Relaxed structures from a DFT study of F on O's site next to interstitial H in ZrO2 (P21/c); at a 3-fold site of O

They can include metastable forms, forms that only their symmetry keeps from distorting, and reference structures, such as a clean host or a free molecule. Many lattices were held, and may come from another functional. Learned potentials proposed many of the starting structures, and made any amorphous part.

A supercell with the defect (1 F, 1 H, 47 O and 24 Zr atoms), relaxed in r2SCAN:
73
Lattice="-6.0151 5.2249 5.2704 -6.0151 -5.2249 5.2704 3.43 0 10.5114" pbc="T T T"
O -3.493 0.896 3.452
Zr -1.772 -0.222 3.734
Zr -4.673 -2.82 4.167
Zr -4.704 2.399 4.152
O -2.942 -1.746 4.457
O -1.141 1.28 5.156
O -5.767 -1.266 5.388
O -0.602 -1.257 5.379
O -5.764 3.964 5.402
O -3.938 -3.466 6.104
O -3.953 1.76 6.09
Zr -2.195 -2.404 6.38
Zr -2.234 2.881 6.376
Zr -5.111 0.211 6.785
Zr -0.072 0.266 6.775
O -3.374 -0.863 7.067
O -6.687 -3.88 7.797
O -6.699 1.331 7.782
O -1.553 1.349 7.764
O -6.224 -1.351 8.012
O -1.085 -1.326 8.02
O -6.207 3.873 8.025
O 0.828 0.846 8.627
O -4.406 0.796 8.717
O -9.542 0.872 8.706
O -4.382 -4.386 8.77
Zr -7.801 -0.22 8.991
Zr -2.654 -0.232 9.012
Zr 2.549 -0.182 9.069
Zr -5.566 -2.833 9.434
Zr -5.549 2.359 9.406
O -3.719 3.291 9.54
O -3.819 -1.771 9.708
O -9.002 -1.714 9.73
O -7.136 1.266 10.416
O -1.946 1.279 10.389
O -6.651 -1.268 10.636
O -1.499 -1.25 10.645
O -4.778 1.742 11.305
O 0.421 1.678 11.281
O -4.806 -3.524 11.355
Zr -3.02 2.867 11.49
Zr -3.063 -2.394 11.629
Zr -0.82 0.234 12.039
Zr -11.112 0.218 12.099
Zr -5.983 0.23 12.054
O -4.242 -0.869 12.321
O 0.895 -0.893 12.368
O -9.385 -0.828 12.365
F -4.548 4.03 12.549
O -2.435 -3.878 13.043
O -2.372 1.374 13.003
O -7.541 1.352 13.055
O -2.027 3.914 13.242
O -7.057 -1.338 13.261
O -1.908 -1.342 13.266
O -5.194 0.9 13.949
Zr -3.478 -0.207 14.236
Zr -8.653 -0.223 14.371
Zr -6.366 -2.829 14.647
Zr -6.378 2.409 14.682
O -4.615 -1.765 14.935
O -4.68 3.542 15.04
O -2.83 1.276 15.647
O -2.811 -3.961 15.683
O -7.91 1.338 15.663
O -7.28 -1.351 15.857
H -9.18 -0.384 16.375
O -5.634 1.713 16.603
Zr -3.926 -2.382 16.886
Zr -3.932 2.83 16.904
Zr -6.893 0.207 17.29
O -5.143 -0.904 17.61

A supercell with the defect (1 F, 1 H, 47 O and 24 Zr atoms), relaxed in HSE06:
73
Lattice="-6.0151 5.2249 5.2704 -6.0151 -5.2249 5.2704 3.43 0 10.5114" pbc="T T T"
O -3.476 0.918 3.424
Zr -1.777 -0.226 3.73
Zr -4.668 -2.825 4.165
Zr -4.696 2.394 4.155
O -2.958 -1.724 4.476
O -1.128 1.281 5.147
O -5.78 -1.269 5.397
O -0.624 -1.256 5.389
O -5.782 3.963 5.413
O -3.922 -3.495 6.076
O -3.937 1.734 6.063
Zr -2.2 -2.4 6.377
Zr -2.239 2.885 6.375
Zr -5.11 0.214 6.784
Zr -0.074 0.271 6.773
O -3.394 -0.891 7.093
O -6.673 -3.882 7.789
O -6.688 1.329 7.771
O -1.542 1.353 7.756
O -6.239 -1.348 8.02
O -1.096 -1.321 8.025
O -6.222 3.873 8.035
O 0.838 0.856 8.607
O -4.362 -4.357 8.746
O -4.384 0.835 8.688
O -9.533 0.891 8.677
Zr -7.811 -0.222 8.985
Zr -2.659 -0.235 9.01
Zr 2.547 -0.179 9.072
Zr -5.563 -2.834 9.438
Zr -5.548 2.354 9.411
O -3.752 3.342 9.596
O -3.838 -1.742 9.734
O -9.018 -1.689 9.755
O -7.125 1.267 10.404
O -1.94 1.28 10.381
O -6.665 -1.27 10.644
O -1.513 -1.252 10.651
O -4.796 -3.54 11.333
O -4.767 1.72 11.29
O 0.434 1.654 11.257
Zr -3.012 2.868 11.498
Zr -3.068 -2.39 11.628
Zr -0.816 0.232 12.037
Zr -11.11 0.22 12.103
Zr -5.978 0.232 12.054
O -4.255 -0.892 12.346
O -9.406 -0.858 12.396
O 0.883 -0.914 12.383
F -4.55 4.035 12.531
O -2.424 -3.875 13.039
O -7.525 1.355 13.041
O -2.357 1.368 12.997
O -7.074 -1.333 13.269
O -1.92 -1.339 13.273
O -2.033 3.911 13.258
O -5.183 0.913 13.929
Zr -3.482 -0.213 14.234
Zr -8.654 -0.224 14.371
Zr -6.363 -2.831 14.65
Zr -6.372 2.405 14.679
O -4.625 -1.751 14.954
O -4.689 3.555 15.045
O -7.904 1.338 15.647
O -2.817 1.275 15.638
O -2.801 -3.962 15.674
O -7.278 -1.371 15.858
H -9.104 -0.373 16.439
O -5.628 1.693 16.576
Zr -3.933 -2.381 16.885
Zr -3.941 2.827 16.9
Zr -6.906 0.201 17.286
O -5.161 -0.928 17.629

A supercell with the defect (1 F, 1 H, 47 O and 24 Zr atoms), relaxed in PBEsol:
73
Lattice="-6.0151 5.2249 5.2704 -6.0151 -5.2249 5.2704 3.43 0 10.5114" pbc="T T T"
O -3.482 0.906 3.436
Zr -1.774 -0.23 3.731
Zr -4.675 -2.831 4.165
Zr -4.705 2.386 4.157
O -2.955 -1.737 4.465
O -1.138 1.282 5.149
O -5.771 -1.267 5.391
O -0.619 -1.256 5.382
O -5.772 3.959 5.411
O -3.926 -3.486 6.087
O -3.939 1.742 6.073
Zr -2.199 -2.397 6.378
Zr -2.23 2.889 6.371
Zr -5.116 0.221 6.786
Zr -0.078 0.271 6.771
O -3.391 -0.881 7.085
O -6.682 -3.88 7.794
O -6.698 1.331 7.78
O -1.551 1.353 7.76
O -6.231 -1.348 8.014
O -1.088 -1.325 8.018
O -6.214 3.873 8.031
O 0.833 0.843 8.617
O -4.384 0.835 8.699
O -9.542 0.878 8.686
O -4.362 -4.364 8.752
Zr -7.809 -0.225 8.983
Zr -2.653 -0.239 9.011
Zr 2.554 -0.187 9.07
Zr -5.57 -2.841 9.431
Zr -5.557 2.357 9.415
O -3.757 3.358 9.603
O -9.014 -1.702 9.743
O -3.838 -1.748 9.724
O -7.134 1.267 10.411
O -1.948 1.282 10.385
O -6.656 -1.267 10.635
O -1.504 -1.248 10.642
O -4.793 -3.543 11.339
O -4.769 1.731 11.302
O 0.427 1.665 11.268
Zr -3.002 2.874 11.501
Zr -3.064 -2.384 11.627
Zr -5.983 0.238 12.049
Zr -0.822 0.238 12.036
Zr -11.117 0.221 12.1
O -4.254 -0.884 12.333
O -9.4 -0.851 12.389
O 0.887 -0.902 12.371
F -4.543 4.043 12.523
O -2.441 -3.875 13.046
O -7.536 1.351 13.047
O -2.368 1.367 13.004
O -7.065 -1.336 13.26
O -1.911 -1.344 13.265
O -2.021 3.902 13.258
O -5.188 0.9 13.941
Zr -3.477 -0.22 14.236
Zr -8.64 -0.223 14.362
Zr -6.366 -2.842 14.642
Zr -6.374 2.401 14.678
O -4.616 -1.768 14.939
O -4.682 3.542 15.034
O -7.917 1.347 15.648
O -2.828 1.271 15.648
O -2.808 -3.967 15.683
O -7.264 -1.366 15.844
H -9.06 -0.359 16.475
O -5.64 1.705 16.59
Zr -3.93 -2.374 16.886
Zr -3.939 2.83 16.902
Zr -6.927 0.202 17.281
O -5.159 -0.916 17.613

A supercell with the defect (1 F, 1 H, 47 O and 24 Zr atoms), relaxed in RPBE:
73
Lattice="-6.0151 5.2249 5.2704 -6.0151 -5.2249 5.2704 3.43 0 10.5114" pbc="T T T"
O -3.512 0.87 3.481
Zr -1.772 -0.226 3.737
Zr -4.676 -2.825 4.166
Zr -4.708 2.399 4.152
O -2.928 -1.774 4.433
O -1.156 1.28 5.161
O -5.755 -1.259 5.38
O -0.593 -1.255 5.374
O -5.75 3.969 5.398
O -3.957 -3.437 6.133
O -3.971 1.788 6.117
Zr -2.195 -2.402 6.382
Zr -2.233 2.885 6.377
Zr -5.113 0.217 6.784
Zr -0.081 0.269 6.774
O -3.356 -0.832 7.039
O -6.701 -3.876 7.804
O -6.712 1.334 7.789
O -1.566 1.353 7.769
O -6.211 -1.353 8.006
O -1.08 -1.329 8.018
O -6.195 3.872 8.021
O 0.817 0.83 8.646
O -9.56 0.844 8.735
O -4.421 0.775 8.739
O -4.396 -4.409 8.792
Zr -7.798 -0.224 8.992
Zr -2.653 -0.234 9.013
Zr 2.555 -0.184 9.07
Zr -5.569 -2.837 9.433
Zr -5.553 2.358 9.407
O -3.71 3.281 9.519
O -3.805 -1.796 9.683
O -8.986 -1.74 9.706
O -7.148 1.264 10.422
O -1.953 1.276 10.392
O -6.638 -1.266 10.631
O -1.488 -1.247 10.641
O 0.411 1.697 11.303
O -4.781 1.75 11.314
O -4.812 -3.517 11.373
Zr -3.016 2.869 11.482
Zr -3.06 -2.392 11.628
Zr -0.822 0.236 12.04
Zr -11.116 0.222 12.102
Zr -5.984 0.233 12.052
O -4.23 -0.852 12.297
O -9.368 -0.799 12.338
O 0.908 -0.871 12.35
F -4.549 4.031 12.536
O -2.451 -3.88 13.046
O -2.383 1.376 13.005
O -7.55 1.354 13.06
O -2.017 3.91 13.236
O -7.044 -1.34 13.255
O -1.896 -1.349 13.259
O -5.201 0.885 13.967
Zr -3.471 -0.209 14.233
Zr -8.647 -0.224 14.37
Zr -6.364 -2.833 14.644
Zr -6.377 2.407 14.684
O -4.6 -1.782 14.912
O -4.67 3.529 15.029
O -2.822 -3.963 15.691
O -7.918 1.337 15.666
O -2.843 1.276 15.652
O -7.265 -1.344 15.852
H -9.173 -0.386 16.369
O -5.648 1.734 16.63
Zr -3.922 -2.376 16.886
Zr -3.929 2.834 16.907
Zr -6.899 0.207 17.291
O -5.13 -0.882 17.589
